Relaxed point defects in SrHfO3 (Pnma)

Each is one defect in a periodic cell, named by the atoms that it adds and removes. Nearby atoms may have rearranged, and its site needn't be the most stable one. Unless it was free, the lattice is the bulk crystal's, which may come from another functional.

One O vacancy (Hf16O47Sr16, charge +1, atomic moments summing to 0.4 μB), loosely relaxed in r2SCAN:
79
Lattice="0 0 11.5367 -5.7977 -8.1643 5.7684 5.7977 -8.1643 5.7684" pbc="T T T"
Hf -2.894 -4.085 2.893
Sr -0.142 -2.047 2.925
O 1.312 -3.783 4.186
O -1.59 -3.789 4.472
O -0.049 -6.124 5.37
Hf 0.001 -8.161 5.766
Hf 5.792 -8.157 5.773
Sr -2.778 -6.124 5.784
Sr 3.006 -6.122 5.814
Hf 0.001 -4.086 5.767
O 0.075 -2.039 6.141
O 1.584 -7.875 7.075
O -4.212 -7.817 7.1
O 1.582 -4.372 7.077
O 4.478 -7.891 7.349
O -1.327 -7.827 7.358
O -1.33 -4.421 7.355
O -2.831 -10.198 8.241
O 2.942 -10.207 8.291
Hf -2.899 -8.262 8.62
Sr 0.152 -6.123 8.63
Sr -0.066 -10.243 8.678
Hf 2.894 -8.163 8.653
Hf 2.894 -4.084 8.652
Sr -0.067 -2.007 8.677
O 2.848 -6.124 9.036
O -4.476 -8.383 9.937
O 1.318 -11.976 9.972
O 1.302 -8.453 9.952
O 1.304 -3.793 9.954
O -1.586 -11.934 10.231
O -1.616 -8.387 10.229
O 4.21 -8.448 10.233
O -1.613 -3.86 10.227
O -0.102 -14.288 11.15
O -0.056 -6.124 11.178
Hf -0.005 -12.253 11.541
Sr -3.01 -10.208 11.53
Sr 2.778 -10.174 11.461
Hf 0.005 -8.162 11.54
Hf 0.005 -4.086 11.539
Sr -2.771 -6.123 11.61
Sr 3.016 -6.123 11.566
O 0.07 -10.207 11.92
O 0.068 -2.04 11.917
O -4.2 -7.885 12.84
O 1.602 -7.88 12.835
O 1.6 -4.366 12.839
O 1.583 -12.596 12.871
O -1.322 -12.521 13.115
O -1.305 -7.892 13.125
O 4.5 -7.884 13.132
O -1.307 -4.356 13.124
O 2.969 -10.214 14.01
O -2.856 -10.205 14.059
Sr 0.046 -14.289 14.397
Hf 2.898 -12.15 14.389
Hf -2.893 -8.162 14.43
Hf 2.902 -8.147 14.428
Sr 0.111 -6.125 14.377
Hf 2.903 -4.1 14.429
Sr -0.145 -10.197 14.462
O -2.948 -6.124 14.782
O 2.838 -6.123 14.811
O 1.323 -12.027 15.706
O 1.31 -8.463 15.72
O -4.484 -8.433 15.735
O -1.585 -11.964 15.999
O -1.593 -8.458 16.012
O 4.209 -8.477 16.001
O -0.086 -14.288 16.942
Sr -3.02 -10.238 17.229
Hf 0.002 -16.322 17.309
Hf 0.002 -12.254 17.309
Sr 2.788 -10.205 17.299
O 0.075 -10.207 17.678
O 1.596 -12.526 18.611
O -1.301 -12.528 18.898
Sr 0.129 -14.287 20.158

One Hf vacancy (Hf15O48Sr16, charge -4), loosely relaxed in r2SCAN:
79
Lattice="0 0 11.5367 -5.7977 -8.1643 5.7684 5.7977 -8.1643 5.7684" pbc="T T T"
Sr -0.134 -1.837 2.702
Hf -2.896 -4.082 2.884
O 1.256 -3.766 4.133
O -1.618 -3.819 4.49
O -0.161 -6.124 5.441
Sr -3.016 -6.203 5.732
Sr 3.453 -6.436 5.81
Hf -0.001 -4.077 5.771
Hf -0.001 -0.006 5.769
O 0.059 -2.037 6.195
O 1.666 -7.902 6.997
O 1.639 -4.365 7.019
O -4.018 -7.905 7.128
O -1.284 -4.33 7.382
O -1.153 -7.974 7.483
O 4.476 -7.869 7.597
O -2.833 -10.23 8.243
O 3.008 -10.212 8.288
Sr -0.144 -10.23 8.625
Sr 0.149 -6.081 8.556
Hf 2.896 -4.086 8.65
Hf -2.854 -8.184 8.669
Hf 2.885 -8.149 8.686
Hf -2.896 -4.084 8.652
Sr -0.243 -1.905 8.923
O -2.897 -6.132 9.053
O 2.707 -6.111 9.094
O 1.322 -11.861 9.948
O -4.533 -8.461 9.917
O 1.214 -8.533 9.908
O 1.26 -3.783 9.895
O -1.605 -11.876 10.248
O -1.641 -3.825 10.255
O -1.648 -8.553 10.351
O 4.104 -8.432 10.367
O -0.136 -6.168 11.035
O 0.054 -14.119 11.166
Hf -0.004 -12.208 11.536
Sr -3.109 -10.242 11.496
Sr 2.756 -10.226 11.502
Hf 0.001 -8.167 11.536
Hf 0.004 -4.125 11.535
Sr -2.756 -6.104 11.571
Sr 3.103 -6.094 11.573
O -0.039 -2.214 11.892
O 0.138 -10.168 12.037
O -4.107 -7.898 12.709
O 1.648 -7.784 12.723
O 1.639 -12.513 12.821
O 1.604 -4.46 12.826
O -1.318 -4.468 13.124
O -1.26 -12.556 13.174
O 4.534 -7.872 13.16
O -1.213 -7.801 13.163
O -2.708 -10.223 13.977
O 2.892 -10.203 14.018
Sr 0.24 -14.419 14.175
Hf -2.885 -8.185 14.384
Hf 2.855 -8.15 14.406
Sr 0.141 -6.104 14.449
Hf 2.897 -4.085 14.422
Sr -0.148 -10.249 14.515
O -3.002 -6.118 14.773
O 2.833 -6.105 14.832
O -4.468 -8.453 15.485
O 1.151 -8.362 15.59
O 1.284 -12.002 15.692
O -1.637 -11.968 16.048
O 4.008 -8.441 15.953
O -1.665 -8.433 16.075
O -0.062 -14.297 16.883
Hf -0.002 -12.256 17.301
Sr 2.977 -10.147 17.326
Sr -3.438 -9.91 17.26
Hf -0.001 -8.164 17.304
O 0.159 -10.208 17.632
O 1.616 -12.511 18.584
O -1.258 -12.567 18.938
Sr 0.14 -14.478 20.348

One Hf vacancy (Hf15O48Sr16, charge -3, atomic moments summing to 0.9 μB), loosely relaxed in r2SCAN:
79
Lattice="0 0 11.5367 -5.7977 -8.1643 5.7684 5.7977 -8.1643 5.7684" pbc="T T T"
Sr -0.127 -1.864 2.726
Hf -2.897 -4.081 2.883
O 1.257 -3.77 4.133
O -1.613 -3.825 4.485
O -0.158 -6.123 5.449
Sr -2.993 -6.184 5.74
Hf 0 -8.163 5.767
Sr 3.41 -6.393 5.811
Hf 0.002 -4.077 5.769
Hf -0.001 -0.003 5.77
O 0.055 -2.035 6.185
O 1.665 -7.908 6.999
O 1.636 -4.361 7.023
O -4.028 -7.908 7.122
O -1.282 -4.316 7.382
O -1.163 -7.979 7.476
O 4.482 -7.863 7.589
O -2.831 -10.227 8.251
O 3.008 -10.21 8.288
Sr -0.141 -10.242 8.621
Sr 0.139 -6.08 8.553
Hf 2.898 -4.086 8.649
Hf -2.851 -8.184 8.674
Hf 2.871 -8.157 8.687
Hf -2.898 -4.085 8.65
Sr -0.239 -1.927 8.882
O -2.892 -6.133 9.046
O 2.719 -6.117 9.081
O -4.529 -8.456 9.919
O 1.222 -8.525 9.91
O 1.261 -3.787 9.896
O 1.324 -11.872 9.951
O -1.604 -11.89 10.248
O -1.649 -8.541 10.346
O 4.116 -8.429 10.347
O -1.636 -3.821 10.252
O -0.131 -6.165 11.042
O 0.047 -14.136 11.158
Hf -0.001 -12.21 11.54
Sr -3.107 -10.249 11.503
Sr 2.768 -10.233 11.505
Hf 0 -8.168 11.536
Hf 0.001 -4.128 11.531
Sr -2.772 -6.102 11.569
Sr 3.105 -6.089 11.571
O -0.033 -2.204 11.9
O 0.132 -10.168 12.028
O -4.116 -7.905 12.727
O 1.648 -7.796 12.728
O 1.636 -12.514 12.823
O 1.603 -4.447 12.822
O -1.32 -4.459 13.118
O -1.262 -12.555 13.172
O 4.528 -7.88 13.158
O -1.221 -7.807 13.162
O -2.719 -10.217 13.993
O 2.89 -10.2 14.028
Sr 0.243 -14.391 14.209
Hf -2.871 -8.176 14.382
Hf 2.851 -8.148 14.401
Hf 2.897 -4.086 14.422
Sr -0.138 -10.257 14.514
Sr 0.139 -6.091 14.455
O -3.001 -6.12 14.775
O 2.831 -6.108 14.825
O -4.473 -8.458 15.495
O 1.16 -8.36 15.595
O 1.287 -12.011 15.697
O -1.639 -11.971 16.049
O 4.018 -8.437 15.958
O -1.666 -8.429 16.074
O -0.058 -14.297 16.89
Hf -0.005 -12.257 17.303
Sr 2.959 -10.159 17.324
Sr -3.403 -9.954 17.263
O 0.154 -10.209 17.623
O 1.614 -12.502 18.585
O -1.261 -12.559 18.937
Sr 0.133 -14.457 20.318

One interstitial O atom (Hf16O49Sr16, charge -2), loosely relaxed in r2SCAN:
81
Lattice="0 0 11.5367 -5.7977 -8.1643 5.7684 5.7977 -8.1643 5.7684" pbc="T T T"
Sr -0.035 -1.943 2.733
Hf -2.853 -4.074 2.911
O 1.271 -3.744 4.17
O -1.629 -3.837 4.561
O 0.058 -6.123 5.39
Sr 2.838 -6.122 5.708
Sr -2.633 -6.125 5.808
Hf 0.015 -4.046 5.788
Hf 0.019 -0.035 5.798
O 0.068 -2.042 6.244
O -4.224 -8.426 7.12
O 1.617 -7.89 7.073
O 1.614 -4.357 7.077
O 4.503 -7.858 7.395
O -1.294 -7.814 7.372
O -1.297 -4.432 7.368
O 3.003 -10.197 8.342
O -2.647 -10.216 8.366
Hf -2.913 -8.178 8.628
Hf -2.875 -12.236 8.698
Hf 2.904 -8.151 8.669
Sr 0.129 -6.123 8.678
Hf 2.905 -4.094 8.668
Sr -0.128 -10.283 8.823
Sr -0.127 -1.962 8.823
O -3.108 -6.122 8.927
O 2.818 -6.122 9.1
O 1.294 -12.12 9.936
O 1.271 -8.433 9.911
O 1.275 -3.811 9.914
O -4.498 -8.469 9.974
O -1.675 -11.947 10.295
O 4.207 -8.382 10.284
O -1.649 -8.278 10.284
O -1.644 -3.967 10.279
O -0.731 -14.287 10.591
O 0.019 -6.123 11.266
Hf -0.001 -16.026 11.524
Hf 0 -12.547 11.525
Sr -2.915 -10.196 11.525
Hf 0.001 -8.207 11.537
Sr -2.784 -6.123 11.502
Hf 0.002 -4.039 11.537
Sr 2.726 -10.214 11.557
O -0.092 -10.228 11.711
Sr 3.008 -6.122 11.66
O -0.091 -2.016 11.711
O 0.901 -14.287 12.252
O 1.646 -8.087 12.787
O -4.125 -7.919 12.825
O 1.642 -4.158 12.792
O 1.568 -11.981 12.893
O -1.298 -12.554 13.16
O -1.226 -7.956 13.187
O 4.525 -7.86 13.166
O -1.23 -4.289 13.183
O -2.792 -10.212 14.11
O 3.154 -10.193 14.135
Sr -0.032 -10.304 14.269
Hf 2.883 -12.23 14.395
Hf -2.852 -8.171 14.447
Sr 0.08 -6.122 14.388
Sr 0.046 -14.287 14.511
Hf 2.921 -8.175 14.466
O -2.797 -6.123 14.741
O 2.615 -6.123 14.66
O 1.305 -11.941 15.747
O 1.267 -8.502 15.704
O -4.506 -8.288 15.7
O -1.585 -12.027 16.047
O 4.119 -8.462 16.066
O -1.633 -8.407 16.101
O 0.022 -14.287 17.057
Hf 0.019 -12.21 17.335
Sr -3.07 -10.199 17.325
Sr 2.881 -10.216 17.294
Hf 0.015 -8.199 17.325
O 0.066 -10.203 17.782
O 1.671 -12.491 18.597
O -1.276 -12.55 18.931
Sr 0.247 -14.286 19.985

One interstitial O atom (Hf16O49Sr16, charge -1, atomic moments summing to 0.9 μB), loosely relaxed in r2SCAN:
81
Lattice="0 0 11.5367 -5.7977 -8.1643 5.7684 5.7977 -8.1643 5.7684" pbc="T T T"
Sr -0.051 -1.971 2.794
Hf -2.861 -4.077 2.91
O 1.283 -3.751 4.177
O -1.625 -3.835 4.551
O 0.051 -6.123 5.399
Sr -2.622 -6.124 5.813
Sr 2.84 -6.121 5.78
Hf 0.014 -4.049 5.786
Hf 0.019 -0.026 5.791
O 0.061 -2.039 6.223
O -4.223 -8.367 7.111
O 1.603 -7.898 7.089
O 1.6 -4.347 7.092
O 4.498 -7.86 7.384
O -1.293 -7.827 7.373
O -1.298 -4.419 7.369
O 3.007 -10.203 8.325
O -2.664 -10.218 8.354
Hf -2.911 -8.182 8.632
Hf -2.871 -12.239 8.695
Hf 2.905 -8.163 8.674
Sr 0.133 -6.122 8.667
Sr -0.115 -10.244 8.77
Sr -0.115 -2.002 8.769
O -3.142 -6.123 8.875
O 2.828 -6.122 9.076
O 1.28 -12.067 9.931
O 1.288 -8.445 9.938
O 1.292 -3.798 9.941
O -4.486 -8.474 9.977
O -1.653 -11.925 10.29
O 4.213 -8.397 10.274
O -1.635 -8.278 10.278
O -1.631 -3.967 10.273
O -0.657 -14.288 10.7
O 0.029 -6.123 11.246
Hf -0.014 -16.194 11.528
Hf -0.014 -12.379 11.528
Sr -2.947 -10.177 11.524
Hf 0.004 -8.183 11.546
Sr -2.789 -6.122 11.499
Hf 0.004 -4.062 11.546
Sr 2.753 -10.204 11.558
Sr 3.017 -6.122 11.634
O -0.084 -10.218 11.764
O -0.085 -2.027 11.763
O 0.796 -14.286 12.059
O 1.641 -8.037 12.81
O -4.135 -7.903 12.826
O 1.637 -4.208 12.814
O 1.57 -12.041 12.883
O -1.302 -12.551 13.151
O -1.237 -7.926 13.183
O 4.527 -7.858 13.163
O -1.24 -4.32 13.18
O -2.789 -10.207 14.093
O 3.133 -10.192 14.122
Sr -0.049 -10.274 14.331
Hf -2.892 -12.246 14.442
Hf 2.886 -12.228 14.401
Hf -2.86 -8.168 14.447
Sr 0.112 -6.123 14.398
Sr 0.037 -14.287 14.48
Hf 2.925 -8.17 14.463
O 2.695 -6.123 14.738
O -2.857 -6.123 14.777
O 1.316 -11.935 15.749
O 1.281 -8.494 15.712
O -4.521 -8.343 15.696
O -1.581 -12.012 16.039
O 4.144 -8.485 16.059
O -1.629 -8.409 16.091
O 0.006 -14.287 17.021
Hf 0.02 -12.219 17.328
Sr -3.043 -10.207 17.327
Sr 2.851 -10.235 17.293
Hf 0.014 -8.196 17.322
O 0.061 -10.206 17.76
O 1.66 -12.507 18.596
O -1.274 -12.553 18.927
Sr 0.252 -14.286 19.991

One interstitial Sr atom (Hf16O48Sr17, charge +2), loosely relaxed in r2SCAN:
81
Lattice="0 0 11.5367 -5.7977 -8.1643 5.7684 5.7977 -8.1643 5.7684" pbc="T T T"
Sr -0.057 -2.043 2.877
O 1.254 -3.858 4.127
O -1.698 -4.223 4.605
Sr -3.808 -6.124 4.925
O 0.208 -6.123 5.692
Sr 2.971 -6.124 5.813
Hf 0.077 -4.049 5.781
Hf 0.001 -0.009 5.753
O -0.034 -2.051 5.987
Sr -2.002 -6.123 6.727
O 1.745 -8.087 6.998
O -4.064 -7.782 6.966
O 1.744 -4.159 6.999
O 4.609 -7.976 7.449
O -1.089 -8.072 7.573
O -1.088 -4.174 7.572
O -2.906 -10.208 8.282
O 3.083 -10.212 8.466
Sr -0.101 -10.225 8.657
Hf -2.884 -8.238 8.746
Hf 2.947 -8.174 8.683
Sr -0.102 -2.024 8.659
Sr 0.32 -6.124 8.802
O 2.841 -6.124 8.921
O -2.818 -6.124 9.011
O 1.252 -12.126 9.872
O -4.559 -8.378 9.863
O 1.271 -8.363 9.901
O 1.273 -3.886 9.902
O -1.625 -11.903 10.28
O 4.148 -8.339 10.324
O -1.653 -8.487 10.355
O -1.652 -3.762 10.354
O -0.268 -14.29 11.186
O -0.114 -6.125 11.232
Sr 2.847 -10.285 11.505
Sr 3.036 -6.124 11.539
Hf -0.061 -12.192 11.558
Sr -3.021 -10.22 11.58
Hf 0.036 -8.167 11.554
Sr -2.803 -6.123 11.602
Hf 0.035 -4.082 11.554
O 0.205 -10.215 11.883
O 0.205 -2.034 11.882
O 1.734 -12.631 12.736
O -4.11 -8.156 12.717
O 1.651 -7.859 12.806
O 1.65 -4.389 12.807
O -1.189 -12.436 13.216
O -1.182 -7.998 13.212
O 4.54 -7.976 13.163
O -1.181 -4.25 13.211
O 2.892 -10.204 14.05
O -2.716 -10.2 14.233
Hf -2.865 -8.197 14.341
O -3.054 -6.124 14.253
Hf -2.864 -4.05 14.341
Sr 0.213 -14.29 14.377
Sr -0.058 -10.204 14.414
Hf 2.891 -8.168 14.413
Hf 2.891 -4.079 14.413
Hf -2.851 -12.239 14.451
Hf 2.915 -12.173 14.514
Sr 0.083 -6.123 14.483
O 2.961 -6.124 14.778
O 1.24 -12.033 15.631
O -4.547 -8.285 15.64
O 1.253 -8.39 15.664
O 4.171 -8.51 16.049
O -1.646 -12.069 16.089
O -1.698 -8.026 16.142
O 0.034 -14.287 17.093
Hf 0.002 -12.237 17.29
Sr -2.952 -10.127 17.275
Hf 0.078 -8.196 17.319
Hf 5.735 -8.222 17.328
Sr 2.778 -10.192 17.35
O -0.033 -10.194 17.525
O 1.687 -12.255 18.485
O -1.26 -12.436 18.929
Sr -0.146 -14.287 20.042

One interstitial Hf atom (Hf17O48Sr16, charge +4), loosely relaxed in r2SCAN:
81
Lattice="0 0 11.5367 -5.7977 -8.1643 5.7684 5.7977 -8.1643 5.7684" pbc="T T T"
Hf 0.001 -0.019 0.046
Sr -0.122 -2.048 2.932
O 1.227 -3.988 4.085
O -1.637 -3.462 4.833
O -0.182 -6.167 5.413
Sr 3.045 -6.227 5.69
Sr -2.84 -6.134 5.815
Hf 0.217 -4.283 5.755
O 0.45 -2.045 6.206
O 1.663 -7.859 7.043
O -4.196 -7.862 7.051
O 1.679 -4.558 7.069
O -1.257 -8.016 7.374
O -1.133 -3.926 7.389
O 4.537 -8.086 7.47
O -2.885 -10.21 8.365
O 2.771 -10.211 8.468
Sr -0.261 -10.211 8.596
Hf -2.899 -8.15 8.618
Hf 2.853 -8.144 8.625
Sr 0.058 -6.132 8.689
Hf 2.93 -4.13 8.704
O -2.786 -6.053 8.815
Sr 0.183 -2.047 9.015
O 3.072 -6.18 9.097
O -4.573 -8.269 9.85
O 1.155 -12.16 9.87
O 1.154 -8.266 9.869
O 1.323 -4.018 9.985
O -1.611 -3.747 10.241
O -1.727 -12.11 10.29
O -1.731 -8.309 10.293
O 4.157 -8.795 10.603
Sr 1.987 -10.213 10.964
O -0.224 -14.334 11.264
O -0.221 -6.088 11.262
Hf -5.579 -7.972 11.522
Sr -2.75 -6.028 11.456
Hf -0.119 -12.342 11.553
Sr -2.842 -10.211 11.578
Hf -0.118 -8.081 11.554
Sr 2.956 -6.124 11.583
Hf 0.002 -4.075 11.583
O -0.199 -10.211 11.747
O 0.196 -2.046 11.79
Hf 4.314 -10.208 12.189
O 1.572 -12.484 12.773
O 1.574 -7.935 12.773
O -4.116 -7.696 12.833
O 1.6 -4.396 12.822
O -1.288 -12.45 13.189
O 4.667 -8.329 13.158
O -1.285 -7.973 13.192
O -1.262 -4.173 13.234
O 2.898 -10.208 13.691
O -3.002 -10.21 14.157
Sr 0.09 -14.264 14.346
Sr 0.09 -6.156 14.347
Hf 2.891 -12.213 14.403
Sr -0.151 -10.211 14.401
Hf 2.89 -8.206 14.406
Hf 2.899 -4.106 14.386
Hf -2.868 -8.126 14.472
O 3.014 -6.203 14.587
O -2.723 -6.078 14.866
O 1.348 -11.982 15.695
O 1.343 -8.436 15.691
O -4.48 -8.237 15.749
O -1.557 -11.906 16.019
O -1.561 -8.516 16.022
O 4.183 -8.51 16.012
O -0.182 -14.254 16.949
Hf 0.008 -12.203 17.298
Sr -2.961 -10.212 17.323
Hf 0.007 -8.217 17.299
Sr 2.809 -10.211 17.367
O 0.176 -10.21 17.684
O 1.661 -12.563 18.582
O -1.261 -12.403 18.906
Sr 0.056 -14.289 20.225
Hf 2.853 -12.279 20.162

One interstitial Hf atom (Hf17O48Sr16, charge +3, atomic moments summing to 0.8 μB), loosely relaxed in r2SCAN:
81
Lattice="0 0 11.5367 -5.7977 -8.1643 5.7684 5.7977 -8.1643 5.7684" pbc="T T T"
Hf -0.003 -0.014 0.039
Sr -0.103 -2.046 2.915
O 1.217 -4.006 4.06
O -1.663 -3.49 4.754
O -0.158 -6.145 5.447
Sr 3.005 -6.231 5.676
Sr -2.801 -6.121 5.824
Hf 0.214 -4.211 5.771
O 0.508 -2.049 6.145
O -4.185 -7.858 7.029
O 1.665 -7.866 7.057
O 1.7 -4.548 7.068
O -1.252 -8.019 7.383
O -1.139 -3.967 7.403
O 4.542 -8.094 7.466
O -2.895 -10.21 8.353
O 2.744 -10.211 8.459
Sr -0.244 -10.211 8.591
Hf -2.906 -8.149 8.619
Hf 2.872 -8.154 8.652
Sr 0.059 -6.128 8.669
Hf 2.929 -4.135 8.706
O -2.792 -6.06 8.818
Sr 0.163 -2.048 9
O 3.079 -6.179 9.102
O -4.582 -8.249 9.825
O 1.151 -12.158 9.88
O 1.149 -8.266 9.878
O 1.305 -4.025 9.968
O -1.617 -3.739 10.244
O -1.735 -12.096 10.294
O -1.737 -8.324 10.296
O 4.13 -8.76 10.518
Sr 1.989 -10.211 11.016
O -0.256 -14.336 11.253
O -0.257 -6.086 11.253
Sr -2.797 -6.029 11.441
Hf -5.584 -8.051 11.539
Hf -0.124 -12.351 11.552
Sr -2.822 -10.211 11.605
Hf -0.125 -8.071 11.553
Sr 3 -6.136 11.593
Hf -0.003 -4.08 11.577
O -0.192 -10.211 11.758
O 0.205 -2.047 11.777
Hf 4.298 -10.201 12.129
O 1.565 -12.503 12.772
O 1.566 -7.914 12.771
O -4.097 -7.713 12.837
O 1.611 -4.4 12.8
O -1.277 -12.435 13.204
O 4.656 -8.28 13.177
O -1.274 -7.989 13.207
O -1.256 -4.162 13.235
O 2.877 -10.208 13.738
O -2.999 -10.211 14.184
Sr 0.095 -14.27 14.376
Hf 2.902 -12.203 14.383
Sr -0.142 -10.211 14.421
Hf 2.9 -8.214 14.386
Sr 0.095 -6.152 14.375
Hf 2.892 -4.107 14.388
Hf -2.869 -8.123 14.474
O 3.005 -6.195 14.591
O -2.715 -6.079 14.87
O 1.345 -12.008 15.697
O 1.34 -8.413 15.695
O -4.495 -8.233 15.733
O -1.562 -11.925 16.035
O -1.565 -8.498 16.038
O 4.177 -8.518 16.016
O -0.155 -14.276 16.986
Hf 0.017 -12.224 17.306
Sr -2.955 -10.211 17.319
Hf 0.016 -8.199 17.306
Sr 2.799 -10.211 17.371
O 0.176 -10.211 17.668
O 1.664 -12.556 18.596
O -1.255 -12.401 18.916
Sr 0.059 -14.294 20.204
Hf 2.873 -12.267 20.189

O in place of one Sr atom (Hf16O49Sr15, charge -2), loosely relaxed in r2SCAN:
80
Lattice="0 0 11.5367 -5.7977 -8.1643 5.7684 5.7977 -8.1643 5.7684" pbc="T T T"
Sr -0.138 -2.062 2.88
O 1.284 -3.86 4.125
O -1.623 -3.79 4.45
O -0.123 -6.123 5.363
Hf -0.011 -4.082 5.742
Sr -2.787 -6.124 5.785
Sr 3.053 -6.126 5.771
O 0.087 -2.042 6.084
O -4.104 -7.985 6.934
O 1.588 -7.886 7.018
O 1.586 -4.363 7.02
O 4.416 -7.997 7.252
O -1.285 -7.925 7.344
O -1.288 -4.322 7.342
O -2.832 -10.195 8.255
O 2.933 -10.209 8.266
Sr -0.154 -10.198 8.63
Hf -2.968 -8.145 8.629
Hf 2.923 -8.139 8.611
Sr 0.051 -6.125 8.588
Sr -0.153 -2.043 8.632
O -2.811 -6.124 8.993
O 2.696 -6.123 8.967
O 1.251 -11.98 9.87
O -4.433 -8.662 9.944
O 1.308 -8.44 9.928
O 1.308 -3.803 9.931
O -1.61 -11.96 10.229
O -1.597 -8.443 10.223
O 4.187 -8.44 10.233
O -1.597 -3.805 10.221
O -0.078 -14.285 11.107
O -0.008 -6.123 11.149
Hf -5.769 -8.183 11.446
Sr 2.818 -6.113 11.447
Hf 0.001 -16.297 11.547
Hf 0.004 -12.276 11.544
Sr -3.002 -10.24 11.484
Sr 2.764 -10.215 11.497
Hf -0.01 -8.19 11.499
Sr -2.731 -6.128 11.527
Hf -0.012 -4.057 11.499
O 0.086 -10.203 11.887
O 0.075 -2.041 11.884
O 1.692 -12.428 12.702
O -4.167 -7.859 12.754
O 1.619 -7.885 12.789
O 1.616 -4.353 12.791
O -1.385 -12.396 13.016
O -1.281 -7.886 13.123
O -1.281 -4.365 13.122
O 4.567 -8.104 13.16
O -2.876 -10.201 14.038
O 2.958 -10.217 14.027
Hf -2.875 -12.272 14.382
Hf 2.829 -12.268 14.395
Sr -0.136 -10.189 14.418
Hf -2.929 -8.167 14.391
Hf 2.938 -8.187 14.376
Sr 0.16 -6.122 14.364
O 2.934 -6.123 14.709
O -2.985 -6.122 14.779
O -4.546 -8.428 15.643
O 1.363 -11.756 15.714
O 1.283 -8.388 15.659
O -1.611 -11.977 16
O -1.624 -8.454 15.99
O 4.187 -8.444 15.998
O 0.518 -14.291 16.399
Hf 0.025 -12.227 17.216
Sr 2.794 -10.167 17.249
Sr -3.034 -10.2 17.261
Hf -0.01 -8.165 17.278
O -0.469 -14.286 17.526
O 0.084 -10.204 17.62
O 1.632 -12.55 18.517
O -1.23 -12.313 18.934
Sr 0.076 -14.288 20.108
Hf -2.86 -12.224 20.144
Hf 2.867 -12.242 20.158

O in place of one Sr atom (Hf16O49Sr15, charge -4), loosely relaxed in r2SCAN:
80
Lattice="0 0 11.5367 -5.7977 -8.1643 5.7684 5.7977 -8.1643 5.7684" pbc="T T T"
Sr -0.07 -1.979 2.884
O 1.228 -3.824 4.162
O -1.671 -3.804 4.507
O -0.129 -6.13 5.338
Hf -5.777 -8.156 5.815
Hf -0.051 -8.154 5.787
Sr -2.927 -6.129 5.77
Sr 3.076 -6.128 5.792
Hf -0.051 -4.106 5.788
O 0.015 -2.065 6.147
O -4.075 -8.299 6.848
O 1.578 -7.865 7.044
O 1.575 -4.394 7.047
O 4.428 -7.948 7.288
O -1.322 -7.857 7.381
O -1.325 -4.407 7.378
O -3.934 -6.132 8.007
O 2.984 -10.197 8.257
O -2.854 -10.195 8.392
Hf 2.921 -8.14 8.641
Hf 2.922 -4.121 8.64
Hf -2.918 -12.197 8.667
Hf 2.853 -12.201 8.671
Sr -0.263 -10.153 8.693
Hf -3.027 -7.838 8.652
Sr 0.112 -6.131 8.678
Hf -3.027 -4.428 8.651
Sr -0.264 -2.108 8.695
O 2.726 -6.13 9.064
O -2.18 -6.132 9.518
O 1.199 -11.955 9.85
O 1.282 -8.475 9.932
O 1.285 -3.785 9.934
O -4.465 -8.472 9.996
O -1.634 -12.033 10.264
O -1.598 -8.516 10.264
O 4.176 -8.465 10.251
O -1.599 -3.75 10.262
O 0.035 -14.294 11.116
O 0.074 -6.13 11.285
Sr -3.013 -10.198 11.455
Hf -0.04 -8.194 11.509
Hf -0.039 -4.068 11.509
Hf 0.019 -12.267 11.582
Sr 2.781 -10.181 11.61
Sr 2.967 -6.129 11.583
Sr -2.734 -6.133 11.787
O -0.043 -10.198 11.901
O -0.049 -2.062 11.894
O 1.72 -12.127 12.619
O -4.182 -7.952 12.799
O 1.617 -7.967 12.812
O 1.615 -4.291 12.814
O -1.37 -12.483 13.055
O 4.486 -7.982 13.149
O -1.294 -7.872 13.166
O -1.296 -4.388 13.164
O -2.811 -10.229 14.027
O 2.942 -10.227 14.162
Sr -0.069 -10.28 14.426
Hf -2.943 -8.225 14.439
Hf 2.881 -8.225 14.435
Sr 0.16 -6.131 14.361
O -3.044 -6.131 14.725
O 2.799 -6.128 14.759
O -4.6 -8.471 15.616
O 1.225 -8.43 15.695
O 1.334 -11.957 15.766
O -1.618 -11.963 16.017
O -1.674 -8.455 16.046
O 4.161 -8.388 16.036
O -0.14 -14.294 17.212
Sr 2.784 -10.228 17.222
Hf -0.004 -16.316 17.266
Hf -0.004 -12.273 17.267
Sr -3.02 -10.248 17.373
O 0.023 -10.195 17.68
O 1.614 -12.477 18.569
O -1.313 -12.439 18.916
Sr 0.08 -14.293 20.103
